Relaxed crystal structures

HfMoN2 (R-3m), relaxed in r2SCAN:
{"group": "R-3m", "cell": {"a": 3.169, "c": 15.018}, "sites": [["Hf", "3a", 0, 0, 0], ["Mo", "3b", 0, 0, 0.5], ["N", "6c", 0, 0, 0.2528]]}
